Relaxed structures from a DFT study of the etch step (*Ge)(*GeH)(*Si)Si(OH) + HF(g) → (*Ge)(*Si)SiF(OH) + *GeH2 (HF breaking the Si-Ge dimer bond) on Si0.5Ge0.5(100), with OH on each dimer's Si and H on its Ge, on alternate sides of the row

They can include metastable forms, forms that only their symmetry keeps from distorting, and reference structures, such as a clean host or a free molecule. Many lattices were held, and may come from another functional. Learned potentials proposed many of the starting structures, and made any amorphous part.

A slab (1 F, 28 Ge, 25 H, 4 O and 28 Si atoms), relaxed in r2SCAN+rVV10 with the first 32 atoms held:
86
Lattice="11.0667 0 0 0 11.0667 0 0 0 25" pbc="T T F"
H 3.598 0.842 6.015
H 9.121 0.841 6.005
H 4.704 1.916 6.021
H 10.257 1.954 6.036
H 0.807 3.582 6.037
H 6.372 3.599 6.016
H 1.93 4.685 6.029
H 7.483 4.721 6.046
H 9.133 6.326 6.044
H 3.584 6.371 6
H 4.724 7.489 6.036
H 10.237 7.505 6.044
H 0.831 9.102 6.049
H 6.342 9.119 6.042
H 1.928 10.234 6.016
H 7.467 10.225 6.018
Ge 2.767 0 6.959
Ge 8.3 0 6.959
Si 0 2.767 6.959
Ge 5.533 2.767 6.959
Ge 2.767 5.533 6.959
Si 8.3 5.533 6.959
Si 0 8.3 6.959
Si 5.533 8.3 6.959
Si 1.383 1.383 8.343
Ge 6.917 1.383 8.343
Si 4.15 4.15 8.343
Ge 9.683 4.15 8.343
Si 1.383 6.917 8.343
Si 6.917 6.917 8.343
Ge 4.15 9.683 8.343
Ge 9.683 9.683 8.343
Si 5.541 -0.001 9.719
Si 2.741 2.803 9.674
Si 0.037 5.522 9.706
Ge 5.534 5.532 9.729
Ge 2.752 8.279 9.746
Si 8.263 8.283 9.688
Ge -0.001 0.046 9.765
Ge 8.336 2.736 9.797
Ge 4.144 1.416 11.039
Ge 9.642 6.88 11.038
Si 1.369 4.131 11.092
Si 6.935 4.163 11.075
Si 1.396 9.703 11.067
Ge 6.908 9.669 11.125
Si 9.72 1.395 11.241
Ge 4.16 6.918 11.226
Si 2.764 0.001 12.368
Si 8.239 5.509 12.433
Ge 11.044 8.33 12.386
Si 0.063 2.786 12.546
Ge 5.573 2.82 12.459
Ge 2.699 5.484 12.592
Si 5.545 8.338 12.604
Ge 8.323 11.03 12.61
Si 1.443 1.301 13.821
Si 6.968 6.903 13.849
Si 4.082 9.77 13.821
Ge 9.67 4.211 13.87
Ge 1.287 6.978 13.934
Si 9.761 9.619 13.931
Ge 6.861 1.394 13.964
Ge 4.165 4.104 13.981
Si 5.001 0.416 15.128
Ge 8.802 7.786 15.15
Ge 2.253 8.89 15.101
Si 0.496 10.602 15.077
Ge 3.255 2.16 15.161
Si 5.508 5.652 15.204
Si 10.538 6.029 15.165
Ge 8.515 2.597 15.28
H 9.582 1.533 15.582
O 4.456 6.626 16.006
F 6.368 4.864 16.312
H 4.782 7.449 16.388
H 2.815 2.476 16.615
H 8.042 3.137 16.626
H 8.368 8.155 16.587
H 2.612 8.604 16.579
O 5.343 10.872 16.636
O 0.096 10.964 16.649
O 10.902 5.48 16.685
H 0.648 0.55 17.091
H 5.841 0.374 17.232
H 0.365 6.059 17.242

A slab (1 F, 28 Ge, 25 H, 4 O and 28 Si atoms), relaxed in r2SCAN+rVV10 with the first 32 atoms held:
86
Lattice="11.0667 0 0 0 11.0667 0 0 0 25" pbc="T T F"
H 3.598 0.842 6.015
H 9.121 0.841 6.005
H 4.704 1.916 6.021
H 10.257 1.954 6.036
H 0.807 3.582 6.037
H 6.372 3.599 6.016
H 1.93 4.685 6.029
H 7.483 4.721 6.046
H 9.133 6.326 6.044
H 3.584 6.371 6
H 4.724 7.489 6.036
H 10.237 7.505 6.044
H 0.831 9.102 6.049
H 6.342 9.119 6.042
H 1.928 10.234 6.016
H 7.467 10.225 6.018
Ge 2.767 0 6.959
Ge 8.3 0 6.959
Si 0 2.767 6.959
Ge 5.533 2.767 6.959
Ge 2.767 5.533 6.959
Si 8.3 5.533 6.959
Si 0 8.3 6.959
Si 5.533 8.3 6.959
Si 1.383 1.383 8.343
Ge 6.917 1.383 8.343
Si 4.15 4.15 8.343
Ge 9.683 4.15 8.343
Si 1.383 6.917 8.343
Si 6.917 6.917 8.343
Ge 4.15 9.683 8.343
Ge 9.683 9.683 8.343
Si 2.721 2.812 9.674
Si 0.056 5.515 9.706
Ge 5.531 5.532 9.729
Ge 2.752 8.278 9.746
Si 8.258 8.3 9.688
Si 5.546 11.053 9.721
Ge 0.005 0.038 9.767
Ge 8.333 2.741 9.792
Ge 4.11 1.394 10.998
Ge 9.671 6.904 10.994
Si 1.372 4.132 11.138
Si 6.935 4.164 11.072
Si 1.399 9.693 11.077
Si 9.725 1.401 11.227
Ge 4.152 6.914 11.229
Ge 6.905 9.664 11.166
Ge 5.526 2.789 12.391
Si 8.286 5.54 12.363
Ge 11.06 8.312 12.4
Si 2.769 11.052 12.373
Si 0.045 2.766 12.573
Ge 2.72 5.495 12.644
Si 5.531 8.303 12.636
Ge 8.349 11.056 12.621
Si 1.454 1.292 13.825
Si 6.988 6.849 13.832
Si 4.081 9.757 13.844
Ge 6.832 1.414 13.923
Ge 9.662 4.245 13.855
Si 9.768 9.616 13.924
Ge 4.213 4.088 14.003
Ge 1.282 6.971 13.994
Si 5.016 0.415 15.124
Ge 7.815 3.284 15.134
Si 6.126 5.051 15.103
Ge 8.776 7.8 15.13
Si 0.48 10.616 15.093
Ge 3.27 2.15 15.162
Si 10.501 6.054 15.205
Ge 2.257 8.894 15.15
O 11.043 -0.001 16.607
H 2.83 2.47 16.613
H 8.183 2.961 16.594
H 8.32 8.186 16.554
H 2.675 8.568 16.604
O 5.397 10.913 16.635
O 5.959 5.452 16.746
O 10.85 5.636 16.757
H 5.346 6.165 16.962
H 0.582 0.537 17.127
H 5.987 0.386 17.169
H 10.064 5.538 17.319
H 7.359 5.529 17.527
F 8.233 5.555 17.925

A slab (1 F, 28 Ge, 25 H, 4 O and 28 Si atoms), relaxed in r2SCAN+rVV10 with the first 32 atoms held:
86
Lattice="11.0667 0 0 0 11.0667 0 0 0 25" pbc="T T F"
H 3.598 0.842 6.015
H 9.121 0.841 6.005
H 4.704 1.916 6.021
H 10.257 1.954 6.036
H 0.807 3.582 6.037
H 6.372 3.599 6.016
H 1.93 4.685 6.029
H 7.483 4.721 6.046
H 9.133 6.326 6.044
H 3.584 6.371 6
H 4.724 7.489 6.036
H 10.237 7.505 6.044
H 0.831 9.102 6.049
H 6.342 9.119 6.042
H 1.928 10.234 6.016
H 7.467 10.225 6.018
Ge 2.767 0 6.959
Ge 8.3 0 6.959
Si 0 2.767 6.959
Ge 5.533 2.767 6.959
Ge 2.767 5.533 6.959
Si 8.3 5.533 6.959
Si 0 8.3 6.959
Si 5.533 8.3 6.959
Si 1.383 1.383 8.343
Ge 6.917 1.383 8.343
Si 4.15 4.15 8.343
Ge 9.683 4.15 8.343
Si 1.383 6.917 8.343
Si 6.917 6.917 8.343
Ge 4.15 9.683 8.343
Ge 9.683 9.683 8.343
Si 2.722 2.81 9.674
Si 0.053 5.516 9.707
Ge 5.534 5.53 9.728
Ge 2.754 8.276 9.744
Si 8.256 8.302 9.689
Si 5.545 11.053 9.722
Ge 0.003 0.041 9.766
Ge 8.331 2.743 9.791
Ge 4.113 1.395 11.001
Ge 9.664 6.902 10.997
Si 1.371 4.132 11.135
Si 6.933 4.161 11.075
Si 1.405 9.698 11.07
Si 9.721 1.403 11.227
Ge 4.158 6.915 11.227
Ge 6.903 9.665 11.169
Ge 5.526 2.788 12.397
Si 8.272 5.545 12.37
Ge 11.056 8.326 12.386
Si 2.772 11.053 12.375
Si 0.045 2.766 12.573
Ge 2.735 5.484 12.634
Si 5.535 8.3 12.643
Ge 8.341 11.065 12.623
Si 1.455 1.294 13.824
Si 4.087 9.761 13.848
Ge 6.837 1.426 13.936
Ge 9.636 4.225 13.853
Si 6.971 6.836 13.853
Si 9.77 9.629 13.915
Ge 4.226 4.094 14.006
Ge 1.306 6.985 13.958
Si 5.014 0.425 15.129
Si 10.493 6.07 15.111
Ge 8.771 7.814 15.109
Ge 2.258 8.902 15.147
Si 0.481 10.618 15.088
Ge 3.267 2.161 15.158
Ge 7.787 3.309 15.161
Si 6.082 5.078 15.176
H 2.822 2.473 16.61
H 8.207 2.931 16.593
H 8.375 8.165 16.558
H 2.657 8.556 16.602
O 5.38 10.928 16.644
O 11.055 11.055 16.612
O 5.702 5.49 16.728
O 10.736 5.574 16.719
H 0.593 0.539 17.119
H 5.929 0.423 17.2
H 0.371 6.023 17.204
H 6.478 5.627 17.291
H 9.316 5.503 17.477
F 8.418 5.494 17.816

A slab (1 F, 28 Ge, 25 H, 4 O and 28 Si atoms), relaxed in r2SCAN+rVV10 with the first 32 atoms held:
86
Lattice="11.0667 0 0 0 11.0667 0 0 0 25" pbc="T T F"
H 3.598 0.842 6.015
H 9.121 0.841 6.005
H 4.704 1.916 6.021
H 10.257 1.954 6.036
H 0.807 3.582 6.037
H 6.372 3.599 6.016
H 1.93 4.685 6.029
H 7.483 4.721 6.046
H 9.133 6.326 6.044
H 3.584 6.371 6
H 4.724 7.489 6.036
H 10.237 7.505 6.044
H 0.831 9.102 6.049
H 6.342 9.119 6.042
H 1.928 10.234 6.016
H 7.467 10.225 6.018
Ge 2.767 0 6.959
Ge 8.3 0 6.959
Si 0 2.767 6.959
Ge 5.533 2.767 6.959
Ge 2.767 5.533 6.959
Si 8.3 5.533 6.959
Si 0 8.3 6.959
Si 5.533 8.3 6.959
Si 1.383 1.383 8.343
Ge 6.917 1.383 8.343
Si 4.15 4.15 8.343
Ge 9.683 4.15 8.343
Si 1.383 6.917 8.343
Si 6.917 6.917 8.343
Ge 4.15 9.683 8.343
Ge 9.683 9.683 8.343
Si 2.741 2.803 9.675
Si 0.038 5.52 9.705
Ge 5.532 5.534 9.73
Ge 2.752 8.28 9.745
Si 8.265 8.28 9.689
Si 5.541 11.065 9.717
Ge 11.065 0.045 9.765
Ge 8.335 2.739 9.795
Ge 4.143 1.413 11.037
Ge 9.645 6.874 11.039
Si 1.37 4.131 11.094
Si 6.935 4.164 11.074
Si 1.396 9.703 11.066
Ge 6.907 9.667 11.124
Si 9.717 1.397 11.238
Ge 4.157 6.92 11.226
Si 2.761 0.003 12.369
Si 8.238 5.507 12.434
Ge 11.045 8.328 12.385
Si 0.064 2.782 12.545
Ge 5.571 2.82 12.455
Ge 2.699 5.486 12.594
Si 5.541 8.34 12.605
Ge 8.323 11.03 12.606
Si 1.442 1.3 13.824
Si 6.967 6.905 13.846
Si 4.075 9.772 13.827
Ge 9.675 4.21 13.873
Ge 1.287 6.979 13.94
Si 9.767 9.625 13.925
Ge 6.847 1.381 13.962
Ge 4.164 4.1 13.976
Si 4.98 0.423 15.137
Ge 8.802 7.793 15.141
Ge 2.255 8.885 15.118
Si 0.509 10.597 15.087
Ge 3.242 2.171 15.168
Si 5.515 5.641 15.195
Si 10.532 6.033 15.169
Ge 8.503 2.593 15.271
H 9.581 1.515 15.54
O 4.465 6.607 16.009
F 6.393 4.845 16.286
H 4.796 7.409 16.428
H 2.817 2.496 16.618
H 8.077 3.092 16.649
H 8.369 8.159 16.581
H 2.618 8.598 16.592
O 5.32 10.881 16.645
O 10.879 5.483 16.691
O 0.253 10.935 16.692
H 10.693 0.58 16.869
H 5.6 0.444 17.317
H 0.275 6.086 17.282

A slab (1 F, 28 Ge, 25 H, 4 O and 28 Si atoms), relaxed in r2SCAN+rVV10 with the first 32 atoms held:
86
Lattice="11.0667 0 0 0 11.0667 0 0 0 25" pbc="T T F"
H 3.598 0.842 6.015
H 9.121 0.841 6.005
H 4.704 1.916 6.021
H 10.257 1.954 6.036
H 0.807 3.582 6.037
H 6.372 3.599 6.016
H 1.93 4.685 6.029
H 7.483 4.721 6.046
H 9.133 6.326 6.044
H 3.584 6.371 6
H 4.724 7.489 6.036
H 10.237 7.505 6.044
H 0.831 9.102 6.049
H 6.342 9.119 6.042
H 1.928 10.234 6.016
H 7.467 10.225 6.018
Ge 2.767 0 6.959
Ge 8.3 0 6.959
Si 0 2.767 6.959
Ge 5.533 2.767 6.959
Ge 2.767 5.533 6.959
Si 8.3 5.533 6.959
Si 0 8.3 6.959
Si 5.533 8.3 6.959
Si 1.383 1.383 8.343
Ge 6.917 1.383 8.343
Si 4.15 4.15 8.343
Ge 9.683 4.15 8.343
Si 1.383 6.917 8.343
Si 6.917 6.917 8.343
Ge 4.15 9.683 8.343
Ge 9.683 9.683 8.343
Si 2.742 2.801 9.673
Si 0.037 5.52 9.705
Ge 5.531 5.536 9.729
Ge 2.752 8.281 9.745
Si 8.265 8.281 9.689
Si 5.541 11.064 9.718
Ge 0 0.044 9.766
Ge 8.335 2.738 9.795
Ge 4.14 1.41 11.037
Ge 9.643 6.876 11.039
Si 1.368 4.126 11.09
Si 6.935 4.166 11.07
Si 1.401 9.706 11.07
Ge 6.906 9.665 11.125
Si 9.716 1.394 11.237
Ge 4.158 6.923 11.228
Ge 5.573 2.817 12.445
Si 8.237 5.508 12.435
Ge 11.047 8.33 12.383
Si 2.77 11.064 12.381
Si 0.061 2.779 12.542
Ge 2.7 5.48 12.585
Si 5.541 8.342 12.612
Ge 8.32 11.028 12.607
Si 1.443 1.304 13.826
Si 6.967 6.906 13.849
Si 4.088 9.772 13.848
Ge 9.676 4.21 13.867
Ge 1.295 6.98 13.93
Si 9.767 9.624 13.927
Ge 6.848 1.388 13.957
Ge 4.168 4.098 13.964
Si 4.988 0.437 15.146
Ge 8.803 7.787 15.139
Ge 2.258 8.886 15.113
Si 0.51 10.606 15.08
Ge 3.245 2.175 15.163
Si 5.512 5.647 15.191
Si 10.548 6.044 15.155
Ge 8.516 2.581 15.262
H 9.584 1.519 15.569
O 4.592 6.757 15.973
F 6.34 4.824 16.303
H 3.814 6.471 16.464
O 0.236 0.035 16.645
H 2.823 2.514 16.612
H 8.065 3.123 16.621
H 8.384 8.15 16.584
H 2.599 8.59 16.592
O 11.036 5.646 16.692
O 5.335 10.957 16.673
H 10.421 5.122 17.215
H 5.628 0.548 17.31
H 11.033 10.418 17.265

A slab (1 F, 28 Ge, 25 H, 4 O and 28 Si atoms), relaxed in r2SCAN+rVV10 with the first 32 atoms held:
86
Lattice="11.0667 0 0 0 11.0667 0 0 0 25" pbc="T T F"
H 3.598 0.842 6.015
H 9.121 0.841 6.005
H 4.704 1.916 6.021
H 10.257 1.954 6.036
H 0.807 3.582 6.037
H 6.372 3.599 6.016
H 1.93 4.685 6.029
H 7.483 4.721 6.046
H 9.133 6.326 6.044
H 3.584 6.371 6
H 4.724 7.489 6.036
H 10.237 7.505 6.044
H 0.831 9.102 6.049
H 6.342 9.119 6.042
H 1.928 10.234 6.016
H 7.467 10.225 6.018
Ge 2.767 0 6.959
Ge 8.3 0 6.959
Si 0 2.767 6.959
Ge 5.533 2.767 6.959
Ge 2.767 5.533 6.959
Si 8.3 5.533 6.959
Si 0 8.3 6.959
Si 5.533 8.3 6.959
Si 1.383 1.383 8.343
Ge 6.917 1.383 8.343
Si 4.15 4.15 8.343
Ge 9.683 4.15 8.343
Si 1.383 6.917 8.343
Si 6.917 6.917 8.343
Ge 4.15 9.683 8.343
Ge 9.683 9.683 8.343
Si 5.542 -0.001 9.718
Si 2.741 2.804 9.674
Si 0.038 5.522 9.706
Ge 5.528 5.535 9.729
Ge 2.751 8.28 9.746
Si 8.266 8.281 9.688
Ge -0.001 0.043 9.765
Ge 8.334 2.738 9.796
Ge 4.141 1.413 11.036
Ge 9.647 6.879 11.04
Si 1.371 4.131 11.094
Si 6.931 4.164 11.07
Si 1.395 9.699 11.071
Ge 6.91 9.667 11.123
Si 9.72 1.396 11.236
Ge 4.153 6.919 11.229
Si 2.764 -0.001 12.367
Si 8.236 5.509 12.425
Ge 11.051 8.322 12.398
Si 0.063 2.784 12.541
Ge 5.569 2.821 12.453
Ge 2.697 5.483 12.602
Si 5.542 8.34 12.6
Ge 8.327 11.028 12.607
Si 1.442 1.301 13.817
Si 6.968 6.906 13.838
Si 4.079 9.767 13.822
Ge 9.671 4.215 13.859
Si 9.766 9.621 13.935
Ge 6.852 1.386 13.955
Ge 4.169 4.101 13.983
Ge 1.292 6.976 13.959
Si 4.996 0.413 15.127
Ge 8.796 7.787 15.145
Ge 2.259 8.891 15.12
Si 0.501 10.605 15.081
Ge 3.253 2.159 15.16
Si 5.518 5.652 15.198
Si 10.533 6.035 15.171
Ge 8.516 2.588 15.259
H 9.585 1.528 15.564
O 4.462 6.621 15.996
F 6.4 4.879 16.303
H 4.78 7.434 16.404
H 2.815 2.469 16.615
H 8.063 3.126 16.619
H 8.356 8.15 16.583
H 2.629 8.616 16.594
O 5.34 10.875 16.637
O 0.095 10.989 16.647
O 10.982 5.6 16.705
H 0.697 0.515 17.108
H 5.828 0.383 17.234
H 10.315 5.149 17.234

A slab (1 F, 28 Ge, 25 H, 4 O and 28 Si atoms), relaxed in r2SCAN+rVV10 with the first 32 atoms held:
86
Lattice="11.0667 0 0 0 11.0667 0 0 0 25" pbc="T T F"
H 3.598 0.842 6.015
H 9.121 0.841 6.006
H 4.704 1.916 6.021
H 10.257 1.954 6.036
H 0.807 3.582 6.037
H 6.372 3.599 6.017
H 1.93 4.685 6.029
H 7.483 4.721 6.046
H 9.133 6.326 6.044
H 3.584 6.371 6
H 4.724 7.488 6.036
H 10.237 7.505 6.044
H 0.831 9.102 6.049
H 6.342 9.119 6.042
H 1.928 10.234 6.017
H 7.467 10.225 6.018
Ge 2.767 0 6.959
Ge 8.3 0 6.959
Si 0 2.767 6.959
Ge 5.533 2.767 6.959
Ge 2.767 5.533 6.959
Si 8.3 5.533 6.959
Si 0 8.3 6.959
Si 5.533 8.3 6.959
Si 1.383 1.383 8.343
Ge 6.917 1.383 8.343
Si 4.15 4.15 8.343
Ge 9.683 4.15 8.343
Si 1.383 6.917 8.343
Si 6.917 6.917 8.343
Ge 4.15 9.683 8.343
Ge 9.683 9.683 8.343
Si 2.741 2.802 9.674
Si 0.038 5.521 9.706
Ge 5.534 5.532 9.73
Ge 2.752 8.279 9.746
Si 8.265 8.28 9.689
Si 5.541 11.065 9.719
Ge 11.065 0.044 9.766
Ge 8.335 2.737 9.797
Ge 4.141 1.412 11.039
Ge 9.644 6.875 11.041
Si 1.37 4.129 11.093
Si 6.934 4.162 11.076
Si 1.396 9.701 11.068
Ge 6.91 9.667 11.124
Si 9.719 1.396 11.24
Ge 4.16 6.918 11.226
Si 8.239 5.504 12.436
Ge 11.045 8.327 12.388
Si 2.763 11.065 12.371
Si 0.063 2.784 12.547
Ge 5.571 2.816 12.457
Ge 2.701 5.483 12.592
Si 5.546 8.337 12.604
Ge 8.323 11.029 12.609
Si 1.441 1.299 13.823
Si 6.968 6.901 13.848
Si 4.082 9.766 13.826
Ge 9.668 4.203 13.876
Ge 1.288 6.973 13.938
Si 9.761 9.618 13.932
Ge 6.856 1.388 13.963
Ge 4.166 4.1 13.978
Si 4.996 0.415 15.132
Ge 8.804 7.783 15.148
Ge 2.252 8.886 15.104
Si 0.496 10.599 15.079
Ge 3.251 2.16 15.163
Si 5.509 5.648 15.201
Si 10.537 6.024 15.167
Ge 8.512 2.585 15.281
H 9.577 1.52 15.584
O 4.45 6.621 15.996
F 6.374 4.868 16.312
H 4.775 7.433 16.401
H 2.814 2.478 16.617
H 8.038 3.126 16.627
H 8.368 8.152 16.585
H 2.61 8.605 16.584
O 5.337 10.879 16.644
O 10.897 5.479 16.69
O 0.094 10.957 16.652
H 0.676 0.504 17.113
H 5.818 0.392 17.242
H 0.336 6.07 17.256
